Relaxed point defects in BaTi4O9 (Pmmn)

Each is one defect in a periodic cell, named by the atoms that it adds and removes. Nearby atoms may have rearranged, and its site needn't be the most stable one. Unless it was free, the lattice is the bulk crystal's, which may come from another functional.

One O vacancy (Ba8O71Ti32), loosely relaxed in r2SCAN:
111
Lattice="-7.5711 0 6.3231 7.5711 0 6.3231 0 14.571 0" pbc="T T T"
O 0.945 10.91 0.934
Ba 0.95 3.645 1.307
O -0.945 8.74 1.528
O -0.919 13.16 1.53
Ti 0.95 9.167 1.552
Ti 0.95 12.694 1.563
Ti -0.937 0.544 1.947
Ti -0.942 6.741 1.935
O 0.948 7.135 2.217
O -0.853 2.203 2.891
O 2.74 2.199 2.888
O -0.953 5.088 2.892
O 2.848 5.088 2.892
O -2.842 9.493 3.433
O 0.95 9.507 3.43
O -2.811 12.372 3.428
O 0.945 12.397 3.42
O -4.728 7.43 4.11
O -0.943 7.446 4.114
O 2.841 7.446 4.114
O -4.724 14.419 4.104
O -0.927 14.429 4.075
O 2.818 14.425 4.082
Ti -2.836 7.841 4.387
Ti 4.736 7.84 4.387
Ti 0.951 7.851 4.382
Ti -2.83 14.024 4.376
Ti 0.943 14.028 4.416
Ti 4.724 14.025 4.376
O 0.946 1.429 4.842
O -2.826 1.452 4.793
O 4.721 1.452 4.793
Ti -4.733 1.862 4.772
Ti -0.939 1.884 4.769
Ti 2.828 1.882 4.764
Ti -4.725 5.413 4.762
Ti -0.942 5.428 4.764
Ti 2.837 5.425 4.763
O -2.833 5.845 4.805
O 0.949 5.85 4.801
O 4.731 5.844 4.804
Ba -4.715 10.929 4.971
Ba -0.953 10.931 5.001
Ba 2.853 10.935 5.004
O -4.702 3.639 5.313
O 2.836 3.648 5.316
O -0.941 3.65 5.323
O -2.837 8.68 5.938
O 0.948 8.69 5.933
O 4.734 8.681 5.937
O 0.941 13.113 5.937
O -6.628 13.227 5.943
O -2.849 13.198 5.934
O 4.741 13.195 5.933
O -6.624 8.617 5.952
O -4.821 1.371 6.699
O -0.952 1.374 6.703
O 2.845 1.374 6.701
O 6.718 1.372 6.701
O -4.73 5.898 6.709
O -0.947 5.896 6.714
O 2.846 5.897 6.712
O 6.629 5.896 6.71
O -2.853 10.94 7.335
O 4.754 10.94 7.335
O 0.952 10.914 7.359
Ba -2.849 3.643 7.669
Ba 0.949 3.645 7.685
Ba 4.731 3.641 7.662
O -0.945 8.732 7.848
O 2.843 8.732 7.847
O -0.953 13.115 7.849
O 2.846 13.118 7.845
O -4.729 8.739 7.851
Ti 0.951 9.144 7.893
Ti -2.839 9.163 7.883
Ti 4.741 9.164 7.883
Ti -2.844 12.718 7.879
Ti 0.953 12.695 7.885
Ti 4.748 12.72 7.879
O -4.762 13.16 7.852
Ti -4.747 0.538 8.269
Ti -0.949 0.554 8.262
Ti 2.838 0.554 8.26
Ti -4.734 6.74 8.258
Ti -0.95 6.738 8.263
Ti 2.845 6.738 8.261
O 0.945 0.145 8.518
O -2.851 0.156 8.533
O 4.741 0.156 8.532
O -2.84 7.138 8.535
O 0.948 7.122 8.534
O 4.737 7.137 8.535
O -0.955 2.2 9.207
O 2.85 2.2 9.206
O -0.959 5.076 9.211
O 2.855 5.078 9.211
O -2.832 9.493 9.757
O 0.949 9.48 9.77
O -2.867 12.373 9.75
O 0.948 12.366 9.765
O -0.945 7.429 10.434
O -0.953 14.42 10.427
Ti 0.949 7.822 10.713
Ti 0.947 14.023 10.71
O 0.948 1.467 11.061
Ti -0.946 1.86 11.1
Ti -0.953 5.411 11.085
O 0.948 5.813 11.114
Ba -0.952 10.933 11.29
O -0.971 3.638 11.641

One interstitial Cu atom (Ba8CuO72Ti32, charge +1), loosely relaxed in r2SCAN:
113
Lattice="-7.5711 0 6.3231 7.5711 0 6.3231 0 14.571 0" pbc="T T T"
O 0.934 10.932 1.008
Ba 0.953 3.679 1.308
O -0.951 8.736 1.538
O -0.945 13.126 1.513
Ti 0.933 9.165 1.582
Ti 0.961 12.694 1.566
Ti -0.935 0.536 1.898
Ti -0.953 6.737 1.963
O 0.95 0.149 2.207
O 0.937 7.147 2.231
O -0.891 2.238 2.825
O 2.86 2.216 2.871
O -0.943 5.089 2.92
O 2.808 5.109 2.92
O -2.84 12.359 3.437
O 0.929 12.382 3.447
O -2.84 9.49 3.453
O 0.937 9.5 3.451
O -4.733 7.44 4.131
O -0.951 7.44 4.132
O 2.833 7.457 4.132
O 2.827 14.428 4.122
O -4.731 14.461 4.071
O -0.952 14.46 4.073
Ti -2.842 14.007 4.293
Ti -2.843 7.836 4.404
Ti 0.939 7.846 4.411
Ti 4.729 7.849 4.4
Ti 0.93 14.023 4.398
Ti 4.731 14.025 4.385
O -2.841 1.538 4.617
Ti -4.786 1.928 4.654
Ti -0.9 1.927 4.659
O 0.95 1.481 4.77
O 4.731 1.455 4.8
Ti 2.847 1.896 4.761
Ti -4.732 5.429 4.786
Ti -0.946 5.428 4.787
Ti 2.835 5.444 4.789
O -2.839 5.834 4.83
O 0.945 5.856 4.842
O 4.734 5.85 4.806
Ba -4.744 10.91 4.992
Ba -0.932 10.911 4.989
Ba 2.834 10.919 4.998
O -4.763 3.644 5.339
O -0.92 3.644 5.341
O 2.854 3.656 5.321
O 4.73 13.165 5.938
O -6.62 8.684 5.958
O -2.843 8.66 5.96
O 0.938 8.684 5.958
O 4.73 8.685 5.95
O -6.595 13.201 5.952
O 0.916 13.2 5.952
O -2.841 13.351 5.959
Cu -2.831 0.977 6.536
O -4.731 1.293 6.673
O -0.936 1.294 6.679
O 2.828 1.365 6.673
O 6.638 1.366 6.674
O -4.728 5.9 6.741
O -0.951 5.899 6.742
O 2.847 5.891 6.736
O 6.617 5.892 6.737
O -2.832 10.933 7.286
O 0.954 10.933 7.332
O 4.731 10.925 7.343
Ba 0.93 3.679 7.632
Ba 4.734 3.677 7.659
Ba -2.837 3.89 7.788
Ti 4.733 12.698 7.844
O 2.839 13.125 7.836
O -4.736 8.747 7.868
O -0.943 8.744 7.867
O 2.842 8.737 7.861
Ti -2.837 9.157 7.889
Ti 0.961 9.166 7.904
Ti 4.733 9.152 7.903
Ti -2.835 12.663 7.926
Ti 0.936 12.695 7.888
O -4.723 13.1 7.879
O -0.951 13.104 7.878
Ti 2.834 0.535 8.22
Ti -4.751 0.544 8.317
Ti -0.922 0.545 8.323
Ti 2.838 6.739 8.285
Ti -4.751 6.767 8.28
Ti -0.932 6.765 8.281
O 0.948 0.15 8.53
O 4.735 0.156 8.503
O -2.84 7.128 8.547
O 0.952 7.148 8.554
O 4.729 7.135 8.557
O -2.837 0.092 8.653
O 2.783 2.239 9.143
O -0.965 2.217 9.197
O -0.914 5.108 9.245
O 2.836 5.089 9.241
O -2.84 9.496 9.757
O 0.954 9.501 9.773
O -2.838 12.335 9.782
O 0.961 12.381 9.769
O -0.936 14.428 10.447
O -0.945 7.457 10.455
Ti 0.947 7.847 10.733
Ti 0.96 14.022 10.72
O 0.941 1.48 11.094
Ti -0.96 1.897 11.086
Ti -0.94 5.444 11.114
O 0.95 5.857 11.165
Ba -0.938 10.919 11.319
O -0.958 3.657 11.648

One interstitial Cu atom (Ba8CuO72Ti32, charge +3), loosely relaxed in r2SCAN:
113
Lattice="-7.5711 0 6.3231 7.5711 0 6.3231 0 14.571 0" pbc="T T T"
O 0.929 10.927 1.004
Ba 0.924 3.778 1.324
O -0.951 8.722 1.537
O -0.961 13.119 1.518
Ti 0.929 9.145 1.583
Ti 0.943 12.658 1.555
Ti -0.986 0.528 1.875
Ti -0.954 6.738 1.973
O 0.905 0.187 2.172
O 0.938 7.142 2.234
O -0.978 2.223 2.839
O 2.785 2.225 2.843
O -0.936 5.086 2.937
O 2.815 5.12 2.931
O -2.839 9.474 3.447
O 0.935 9.496 3.444
O -2.838 12.306 3.438
O 0.922 12.398 3.443
O 2.84 14.45 4.042
O -4.729 7.434 4.139
O -0.952 7.435 4.139
O 2.834 7.463 4.138
O -4.72 14.453 4.083
O -0.96 14.451 4.08
Ti -2.839 13.934 4.272
Ti -2.841 7.828 4.416
Ti 0.937 7.844 4.416
Ti 4.731 7.857 4.405
Ti 0.91 14.004 4.413
Ti 4.728 14.041 4.44
Ti -0.833 1.94 4.65
O 4.731 1.487 4.699
Ti -4.844 1.941 4.658
O 0.96 1.469 4.807
Ti 2.862 1.934 4.758
Ti -4.732 5.429 4.797
Ti -0.944 5.429 4.797
Ti 2.839 5.472 4.792
O -2.837 5.824 4.846
O 4.735 5.866 4.824
O -2.839 1.515 4.872
O 0.948 5.861 4.857
Ba -4.751 10.835 5.005
Ba -0.923 10.835 5.001
Ba 2.825 10.885 4.971
O 2.862 3.661 5.317
O -4.794 3.63 5.369
O -0.889 3.629 5.36
O -2.841 13.29 5.938
O -6.617 8.691 5.956
O -2.84 8.679 5.96
O 0.938 8.692 5.956
O 4.732 8.687 5.952
O -6.625 13.212 5.96
O 0.946 13.208 5.963
O 4.729 13.194 5.953
Cu -2.843 0.97 6.591
O -4.647 1.195 6.632
O -1.038 1.193 6.628
O 6.56 1.339 6.642
O 2.902 1.343 6.65
O -4.725 5.896 6.753
O -0.952 5.895 6.753
O 2.845 5.873 6.754
O 6.621 5.875 6.753
O -2.834 10.938 7.302
O 0.96 10.926 7.33
O 4.734 10.913 7.319
Ba 4.74 3.745 7.641
Ba 0.956 3.778 7.644
Ba -2.834 3.945 7.81
O 2.85 13.122 7.846
O -4.735 8.748 7.867
O -0.942 8.744 7.867
O 2.845 8.722 7.859
Ti -2.836 9.136 7.901
Ti 0.967 9.143 7.906
Ti 4.734 9.131 7.904
Ti 4.73 12.645 7.858
Ti -2.842 12.658 7.851
Ti 0.948 12.658 7.88
O -4.74 13.123 7.891
O -0.943 13.123 7.892
Ti 2.878 0.531 8.208
O -2.841 0.294 8.312
Ti 2.844 6.738 8.297
Ti -4.752 6.779 8.284
Ti -0.929 6.775 8.285
Ti -4.859 0.527 8.389
Ti -0.824 0.527 8.386
O 0.984 0.189 8.495
O 4.732 0.126 8.562
O -2.839 7.14 8.553
O 0.955 7.141 8.558
O 4.732 7.123 8.562
O -0.895 2.225 9.16
O 2.873 2.226 9.169
O -0.918 5.117 9.256
O 2.832 5.085 9.26
O -2.842 12.478 9.734
O -2.839 9.516 9.76
O 0.958 9.496 9.767
O 0.968 12.398 9.767
O -0.952 14.451 10.362
O -0.942 7.462 10.461
Ti 0.951 7.844 10.739
Ti 0.978 14.007 10.73
O 0.932 1.471 11.126
Ti -0.972 1.935 11.073
Ti -0.939 5.47 11.116
O 0.949 5.861 11.18
Ba -0.928 10.887 11.292
O -0.964 3.66 11.639

One interstitial Cu atom (Ba8CuO72Ti32, charge +2, atomic moments summing to 0.9 μB), loosely relaxed in r2SCAN:
113
Lattice="-7.5711 0 6.3231 7.5711 0 6.3231 0 14.571 0" pbc="T T T"
O 0.932 10.929 1.005
Ba 0.933 3.733 1.32
O -0.95 8.729 1.537
O -0.955 13.123 1.513
Ti 0.933 9.153 1.581
Ti 0.951 12.674 1.559
Ti -0.966 0.533 1.89
Ti -0.953 6.739 1.968
O 0.917 0.166 2.201
O 0.939 7.145 2.231
O -0.956 2.224 2.843
O 2.809 2.227 2.859
O -0.94 5.089 2.928
O 2.816 5.115 2.925
O -2.839 9.484 3.445
O 0.938 9.5 3.446
O -2.839 12.33 3.429
O 0.928 12.388 3.446
O -4.73 7.439 4.133
O -0.951 7.439 4.134
O 2.835 7.461 4.135
O -4.727 14.447 4.083
O -0.955 14.446 4.082
O 2.835 14.442 4.072
Ti -2.841 13.969 4.279
Ti -2.841 7.834 4.408
Ti 0.939 7.846 4.412
Ti 4.731 7.855 4.402
Ti 0.922 14.015 4.404
Ti 4.73 14.038 4.404
O 4.73 1.478 4.741
Ti -4.817 1.929 4.671
Ti -0.872 1.928 4.669
O -2.842 1.495 4.792
O 0.952 1.476 4.783
Ti 2.851 1.917 4.761
Ti -4.732 5.429 4.791
Ti -0.944 5.429 4.792
Ti 2.838 5.46 4.79
O -2.838 5.832 4.837
O 0.947 5.86 4.848
O 4.735 5.861 4.819
Ba -4.738 10.871 4.999
Ba -0.935 10.871 4.995
Ba 2.838 10.904 4.978
O -0.904 3.638 5.35
O 2.854 3.661 5.319
O -4.783 3.639 5.353
O 4.73 13.206 5.939
O -2.841 13.295 5.938
O -6.616 8.689 5.955
O -2.841 8.674 5.957
O 0.937 8.689 5.955
O 4.731 8.681 5.952
O -6.619 13.205 5.953
O 0.941 13.204 5.956
Cu -2.84 0.9 6.596
O -0.962 1.249 6.666
O -4.718 1.252 6.666
O 2.865 1.359 6.665
O 6.598 1.355 6.662
O -4.725 5.897 6.747
O -0.952 5.897 6.747
O 2.844 5.882 6.746
O 6.622 5.883 6.746
O -2.834 10.937 7.3
O 0.958 10.929 7.328
O 4.734 10.921 7.316
Ba 0.946 3.732 7.639
Ba 4.737 3.72 7.646
Ba -2.836 3.904 7.796
O 2.848 13.124 7.839
O -4.734 8.748 7.866
O -0.943 8.745 7.865
O 2.843 8.73 7.86
Ti -2.836 9.148 7.896
Ti 4.734 9.144 7.899
Ti 0.963 9.153 7.903
Ti -2.837 12.664 7.883
Ti 0.946 12.673 7.883
Ti 4.732 12.667 7.851
O -4.736 13.114 7.883
O -0.941 13.114 7.883
Ti 2.862 0.536 8.217
Ti 2.842 6.74 8.291
Ti -4.749 6.773 8.282
Ti -0.932 6.769 8.283
O -2.839 0.21 8.442
Ti -4.828 0.544 8.353
Ti -0.851 0.542 8.352
O 4.733 0.14 8.541
O 0.977 0.167 8.524
O -2.839 7.139 8.55
O 0.953 7.144 8.554
O 4.731 7.13 8.557
O -0.919 2.226 9.18
O 2.848 2.227 9.167
O -0.921 5.113 9.249
O 2.835 5.088 9.25
O -2.839 9.51 9.759
O 0.956 9.5 9.768
O -2.839 12.417 9.752
O 0.965 12.386 9.768
O -0.947 14.442 10.394
O -0.943 7.461 10.458
Ti 0.95 7.847 10.734
Ti 0.967 14.014 10.722
O 0.935 1.474 11.104
Ti -0.966 1.918 11.08
Ti -0.939 5.458 11.114
O 0.95 5.862 11.171
Ba -0.939 10.906 11.3
O -0.958 3.66 11.643

One interstitial Ag atom (AgBa8O72Ti32, charge +1), relaxed in r2SCAN:
113
Lattice="-7.5711 0 6.3231 7.5711 0 6.3231 0 14.571 0" pbc="T T T"
O 0.98 10.917 0.996
Ba 0.975 3.632 1.378
O -0.938 8.732 1.516
Ti 0.973 9.142 1.535
Ti 0.97 12.69 1.539
O -0.94 13.108 1.52
Ti -0.937 0.513 1.935
Ti -0.935 6.756 1.929
O 0.959 0.144 2.205
O 0.96 7.12 2.204
O -0.936 2.186 2.865
O 2.849 2.193 2.921
O -0.936 5.079 2.855
O 2.855 5.067 2.915
O -2.839 9.473 3.432
O 0.958 9.491 3.413
O 0.955 12.342 3.415
O -2.838 12.362 3.435
O -4.73 7.427 4.092
O -0.943 7.427 4.091
O 2.845 7.433 4.112
O -4.732 14.408 4.098
O -0.944 14.409 4.097
O 2.843 14.401 4.116
Ti -2.835 7.828 4.375
Ti 4.736 7.837 4.378
Ti 0.962 7.858 4.358
Ti -2.836 14.009 4.376
Ti 0.96 13.975 4.363
Ti 4.735 13.996 4.381
Ti -4.757 1.833 4.718
Ti -0.921 1.834 4.717
Ti -4.757 5.432 4.708
Ti -0.918 5.431 4.707
O 0.946 1.404 4.796
O 4.733 1.429 4.833
O -2.839 1.478 4.804
Ti 2.805 1.819 4.82
Ti 2.806 5.446 4.815
O -2.837 5.785 4.799
O 4.735 5.832 4.829
O 0.947 5.856 4.787
Ba -4.732 10.917 4.967
Ba -0.942 10.917 4.963
Ba 2.842 10.916 4.997
O -4.813 3.634 5.206
O -0.862 3.634 5.205
O 2.81 3.634 5.333
O -2.839 8.644 5.93
O -6.624 8.676 5.919
O 0.946 8.674 5.919
O 4.733 8.673 5.931
O -6.627 13.154 5.922
O -2.84 13.191 5.932
O 0.947 13.156 5.922
O 4.731 13.162 5.934
O -4.73 1.44 6.708
O -0.947 1.437 6.709
O 2.826 1.355 6.709
O 6.639 1.357 6.708
O -4.728 5.83 6.702
O -0.947 5.831 6.702
O 2.826 5.918 6.7
O 6.644 5.918 6.7
Ba -2.839 3.647 6.978
O -2.839 10.915 7.316
O 0.906 10.914 7.314
O 4.733 10.917 7.336
Ba 0.912 3.63 7.698
Ba 4.734 3.631 7.714
O -4.724 8.698 7.828
O -0.955 8.697 7.83
O 2.832 8.731 7.838
O -4.726 13.135 7.83
O -0.954 13.135 7.831
O 2.831 13.105 7.843
Ti -2.838 9.142 7.872
Ti 0.921 9.14 7.857
Ti 4.733 9.143 7.873
Ti -2.838 12.69 7.873
Ti 0.922 12.688 7.859
Ti 4.733 12.69 7.876
Ti -4.716 0.572 8.248
Ti -4.715 6.691 8.244
Ti -0.961 6.688 8.248
Ti 2.828 0.511 8.26
Ti -0.963 0.573 8.252
Ti 2.831 6.756 8.253
O -2.839 0.148 8.535
O 0.934 0.141 8.529
O 4.732 0.139 8.53
O -2.838 7.11 8.531
O 0.936 7.119 8.526
O 4.734 7.125 8.523
O -0.957 2.195 9.243
O 2.827 2.185 9.188
O -0.958 5.065 9.238
O 2.83 5.078 9.18
O -2.839 9.478 9.745
O 0.939 9.491 9.734
O 0.937 12.339 9.735
O -2.839 12.354 9.747
Ag -2.839 3.627 9.918
O -0.945 7.434 10.435
O -0.947 14.4 10.44
Ti 0.94 7.86 10.681
Ti 0.939 13.97 10.685
O 0.949 1.401 11.119
Ti -0.909 1.817 11.141
Ti -0.91 5.446 11.137
O 0.95 5.858 11.111
Ba -0.944 10.915 11.318
O -0.915 3.633 11.653

One interstitial Ag atom (AgBa8O72Ti32, charge +3), relaxed in r2SCAN:
113
Lattice="-7.5711 0 6.3231 7.5711 0 6.3231 0 14.571 0" pbc="T T T"
O 0.928 10.912 1.003
Ba 0.942 3.746 1.299
O -0.952 8.711 1.533
O -0.963 13.108 1.505
Ti 0.924 9.132 1.582
Ti 0.936 12.642 1.55
Ti -0.986 0.515 1.855
Ti -0.956 6.723 1.971
O 0.896 0.157 2.191
O 0.931 7.134 2.231
O -0.943 2.223 2.797
O 2.823 2.204 2.825
O -0.94 5.076 2.934
O 2.783 5.112 2.933
O -2.839 9.466 3.441
O 0.934 9.484 3.442
O -2.841 12.3 3.411
O 0.911 12.38 3.443
O 2.83 14.423 4.046
O -4.727 7.424 4.137
O -0.952 7.423 4.136
O 2.833 7.449 4.137
O -4.713 14.453 4.08
O -0.969 14.453 4.078
Ti -2.84 13.912 4.26
Ti -2.84 7.82 4.41
Ti 0.935 7.832 4.415
Ti 4.732 7.834 4.404
Ti 0.905 13.989 4.41
Ti 4.728 14.022 4.414
Ti -4.872 1.945 4.605
Ti -0.816 1.944 4.605
O 0.974 1.468 4.743
O 4.731 1.463 4.713
O -2.842 1.58 4.735
Ti 2.868 1.922 4.739
Ti -4.73 5.418 4.795
Ti -0.946 5.418 4.794
Ti 2.83 5.46 4.794
O -2.838 5.817 4.848
O 4.735 5.839 4.803
O 0.944 5.852 4.865
Ba -4.743 10.826 5.012
Ba -0.931 10.828 5.009
Ba 2.827 10.87 4.96
O -0.884 3.619 5.349
O 2.864 3.648 5.311
O -4.804 3.62 5.352
O -2.841 13.208 5.906
O 4.728 13.189 5.937
O -6.615 8.679 5.955
O -2.84 8.668 5.956
O 0.936 8.678 5.955
O 4.731 8.657 5.952
O -6.62 13.193 5.957
O 0.937 13.192 5.96
Ag -2.842 1.07 6.62
O -4.811 1.181 6.618
O -0.871 1.177 6.618
O 2.872 1.311 6.624
O 6.588 1.315 6.622
O 6.615 5.862 6.749
O -4.726 5.883 6.756
O -0.949 5.886 6.754
O 2.852 5.862 6.751
O -2.838 10.909 7.317
O 0.96 10.91 7.326
O 4.737 10.899 7.299
Ba 0.941 3.746 7.617
Ba 4.739 3.741 7.631
Ti 4.729 12.634 7.831
O 2.849 13.106 7.831
Ba -2.832 4.014 7.867
O -4.736 8.732 7.865
O -0.94 8.73 7.866
O 2.847 8.712 7.857
Ti -2.836 9.112 7.901
Ti 0.973 9.13 7.907
Ti 4.735 9.121 7.899
Ti -2.842 12.632 7.855
Ti 0.952 12.64 7.875
O -4.742 13.104 7.882
O -0.945 13.101 7.884
Ti 2.875 0.515 8.183
Ti 2.847 6.724 8.296
Ti -4.763 6.773 8.284
Ti -0.916 6.77 8.284
O -2.841 0.225 8.433
Ti -4.877 0.496 8.392
Ti -0.809 0.495 8.395
O 4.73 0.127 8.535
O 0.991 0.154 8.514
O -2.838 7.109 8.547
O 0.962 7.133 8.556
O 4.732 7.113 8.56
O -0.931 2.202 9.147
O 2.833 2.225 9.119
O -0.886 5.11 9.257
O 2.835 5.075 9.256
O -2.844 12.432 9.736
O -2.839 9.489 9.76
O 0.96 9.484 9.766
O 0.979 12.373 9.765
O -0.943 14.42 10.368
O -0.94 7.449 10.46
Ti 0.955 7.833 10.738
Ti 0.983 13.984 10.726
O 0.914 1.464 11.063
Ti -0.98 1.923 11.062
Ti -0.933 5.459 11.117
O 0.954 5.854 11.187
Ba -0.931 10.87 11.281
O -0.966 3.648 11.634

One interstitial Ag atom (AgBa8O72Ti32, charge +2, atomic moments summing to 0.9 μB), relaxed in r2SCAN:
113
Lattice="-7.5711 0 6.3231 7.5711 0 6.3231 0 14.571 0" pbc="T T T"
O 1 10.917 0.998
Ba 0.996 3.632 1.401
O -0.932 8.726 1.528
Ti 0.976 9.141 1.528
Ti 0.975 12.693 1.531
O -0.932 13.113 1.531
Ti -0.932 6.761 1.95
Ti -0.932 0.508 1.952
O 0.975 0.172 2.217
O 0.975 7.092 2.215
O -0.934 2.191 2.864
O 2.997 2.241 2.945
O 2.998 5.021 2.944
O -0.936 5.076 2.861
O -2.839 9.463 3.434
O 0.973 9.481 3.407
O -2.837 12.375 3.439
O 0.971 12.353 3.409
O -4.739 7.42 4.097
O -0.936 7.42 4.097
O 2.852 7.416 4.101
O -4.74 14.417 4.099
O -0.936 14.419 4.099
O 2.852 14.419 4.103
Ti -2.837 7.82 4.38
Ti 4.735 7.842 4.383
Ti 0.975 7.855 4.357
Ti -2.837 14.021 4.383
Ti 0.974 13.979 4.359
Ti 4.735 13.989 4.385
Ti -4.781 1.83 4.704
Ti -0.898 1.831 4.704
Ti -4.779 5.437 4.701
Ti -0.898 5.436 4.701
O 0.971 1.423 4.762
O -2.838 1.503 4.81
O -2.837 5.766 4.808
O 0.971 5.841 4.76
O 4.733 1.403 4.891
Ti 2.831 1.818 4.868
Ti 2.831 5.448 4.867
O 4.734 5.859 4.889
Ba -4.729 10.918 4.944
Ba -0.945 10.918 4.942
Ba 2.849 10.917 4.996
O -4.878 3.634 5.177
O -0.799 3.634 5.183
O 2.874 3.633 5.342
O -2.839 8.636 5.93
O -6.64 8.667 5.919
O 0.961 8.667 5.919
O 4.732 8.686 5.933
O 4.733 13.147 5.936
O -6.64 13.165 5.921
O -2.839 13.203 5.933
O 0.962 13.167 5.922
O 2.803 1.359 6.723
O 6.663 1.36 6.725
O -4.751 1.455 6.716
O -0.925 1.452 6.721
O -4.752 5.81 6.714
O -0.925 5.811 6.718
O 2.803 5.909 6.721
O 6.664 5.909 6.723
Ba -2.843 3.635 6.795
O -2.836 10.915 7.307
O 0.892 10.914 7.316
O 4.733 10.917 7.356
Ba 0.895 3.631 7.727
Ba 4.732 3.632 7.723
O -4.722 8.671 7.814
O -0.956 8.669 7.816
O -4.722 13.161 7.816
O -0.956 13.161 7.817
O 2.825 8.725 7.85
Ti -2.838 9.142 7.869
Ti 0.918 9.139 7.851
Ti 4.733 9.141 7.877
Ti -2.837 12.686 7.87
Ti 0.92 12.69 7.851
Ti 4.735 12.692 7.88
O 2.826 13.109 7.853
Ti -4.703 0.569 8.242
Ti -0.974 0.569 8.25
Ti -4.703 6.693 8.241
Ti -0.973 6.69 8.248
Ti 2.824 0.505 8.273
Ti 2.825 6.76 8.271
O -2.838 0.142 8.529
O 4.733 0.146 8.529
O 0.92 0.168 8.539
O -2.838 7.117 8.527
O 0.92 7.091 8.538
O 4.733 7.118 8.527
O 2.827 2.188 9.187
O 2.829 5.076 9.184
O -1.101 2.242 9.273
O -1.102 5.019 9.272
Ag -2.838 3.63 9.657
O -2.839 9.478 9.736
O 0.923 9.48 9.729
O 0.923 12.349 9.73
O -2.838 12.352 9.739
O -0.956 7.416 10.425
O -0.956 14.417 10.428
Ti 0.924 7.854 10.678
Ti 0.924 13.974 10.68
O 0.923 1.419 11.086
O 0.924 5.841 11.084
Ti -0.939 1.818 11.195
Ti -0.938 5.448 11.194
Ba -0.949 10.915 11.318
O -0.979 3.633 11.668

One interstitial Al atom (AlBa8O72Ti32, charge +3), loosely relaxed in r2SCAN:
113
Lattice="-7.5711 0 6.3231 7.5711 0 6.3231 0 14.571 0" pbc="T T T"
O 0.937 10.929 1.005
Ba 0.928 3.774 1.317
O -0.95 8.729 1.523
O -0.958 13.118 1.527
Ti 0.934 9.147 1.574
Ti 0.957 12.661 1.571
Ti -0.963 0.534 1.899
Ti -0.949 6.744 1.957
O 0.918 0.187 2.176
O 0.945 7.141 2.217
O -0.97 2.216 2.863
O 2.758 2.239 2.893
O -0.94 5.091 2.919
O 2.829 5.118 2.916
O -2.841 9.477 3.43
O 0.94 9.493 3.432
O -2.839 12.291 3.452
O 0.937 12.391 3.45
O -4.731 7.441 4.125
O -0.948 7.441 4.126
O 2.838 7.463 4.124
O -4.728 14.43 4.072
O -0.951 14.429 4.073
O 2.841 14.451 4.062
Ti -2.84 13.943 4.158
Ti -2.84 7.826 4.397
Ti 0.944 7.839 4.401
Ti 4.732 7.859 4.387
Ti 0.915 14.003 4.423
Ti 4.732 14.062 4.415
O 4.732 1.493 4.722
Ti -4.797 1.931 4.68
Ti -0.883 1.93 4.681
O -2.84 1.419 4.847
Ti 2.841 1.927 4.792
Ti -4.733 5.43 4.778
Ti -0.948 5.43 4.78
Ti 2.838 5.466 4.778
O -2.84 5.832 4.824
O 0.947 5.86 4.838
O 4.731 5.868 4.816
O 0.929 1.452 4.853
Ba -4.766 10.82 5
Ba -0.914 10.819 4.996
Ba 2.815 10.869 4.986
O -4.783 3.638 5.343
O -0.901 3.638 5.341
O 2.846 3.664 5.332
O -6.617 8.695 5.939
O -2.839 8.684 5.939
O 0.937 8.695 5.939
O 4.733 8.698 5.931
O -6.611 13.212 5.973
O 0.936 13.212 5.973
O 4.732 13.237 5.951
O -2.84 13.53 5.976
Al -2.839 0.665 6.524
O -4.492 1.302 6.734
O -1.186 1.3 6.734
O 6.568 1.347 6.671
O 2.895 1.351 6.671
O -4.723 5.888 6.739
O -0.955 5.893 6.739
O 2.839 5.884 6.737
O 6.624 5.889 6.737
O -2.836 10.964 7.25
O 0.951 10.929 7.328
O 4.734 10.92 7.298
Ba 4.745 3.733 7.65
Ba 0.938 3.773 7.637
Ba -2.826 3.875 7.786
O 2.842 8.729 7.844
O -4.732 8.752 7.842
O -0.947 8.752 7.844
Ti 4.732 12.653 7.816
Ti 0.958 9.147 7.897
Ti 4.732 9.13 7.894
Ti -2.839 9.16 7.881
Ti -2.839 12.648 7.933
Ti 0.935 12.662 7.893
O -4.732 13.125 7.899
O -0.946 13.126 7.899
O 2.851 13.118 7.851
Ti 2.856 0.534 8.222
Ti 2.841 6.744 8.279
Ti -4.739 6.777 8.267
Ti -0.94 6.775 8.268
O -2.839 0.218 8.374
Ti -4.845 0.56 8.419
Ti -0.834 0.562 8.419
O 0.975 0.188 8.499
O 0.948 7.141 8.54
O 4.731 7.13 8.542
O -2.84 7.156 8.537
O 4.732 0.121 8.563
O -0.864 2.238 9.22
O 2.863 2.218 9.184
O -0.936 5.12 9.243
O 2.832 5.089 9.239
O -2.84 9.521 9.74
O 0.953 9.493 9.755
O -2.838 12.417 9.774
O 0.955 12.391 9.773
O -0.946 7.463 10.448
O -0.948 14.451 10.385
Ti 0.947 7.839 10.724
Ti 0.978 14.002 10.747
Ti -0.948 1.927 11.117
Ti -0.947 5.465 11.103
O 0.964 1.451 11.176
O 0.946 5.86 11.161
Ba -0.921 10.868 11.305
O -0.951 3.664 11.658
